Relaxed crystal structures

TlI (Fm-3m), relaxed in HSEsol:
{"group": "Fm-3m", "cell": {"a": 6.934}, "sites": [["Tl", "4a", 0, 0, 0], ["I", "4b", 0.5, 0.5, 0.5]]}

LaP (Fm-3m), relaxed in HSEsol:
{"group": "Fm-3m", "cell": {"a": 6.01}, "sites": [["La", "4a", 0, 0, 0], ["P", "4b", 0.5, 0.5, 0.5]]}

PbS (Fm-3m), relaxed in HSEsol:
{"group": "Fm-3m", "cell": {"a": 5.895}, "sites": [["Pb", "4a", 0, 0, 0], ["S", "4b", 0.5, 0.5, 0.5]]}

AcP (Fm-3m), relaxed in HSEsol:
{"group": "Fm-3m", "cell": {"a": 6.247}, "sites": [["Ac", "4a", 0, 0, 0], ["P", "4b", 0.5, 0.5, 0.5]]}

BaPt (Fm-3m), relaxed in HSEsol:
{"group": "Fm-3m", "cell": {"a": 6.311}, "sites": [["Ba", "4a", 0, 0, 0], ["Pt", "4b", 0.5, 0.5, 0.5]]}

AcAs (Fm-3m), relaxed in HSEsol:
{"group": "Fm-3m", "cell": {"a": 6.377}, "sites": [["Ac", "4a", 0, 0, 0], ["As", "4b", 0.5, 0.5, 0.5]]}
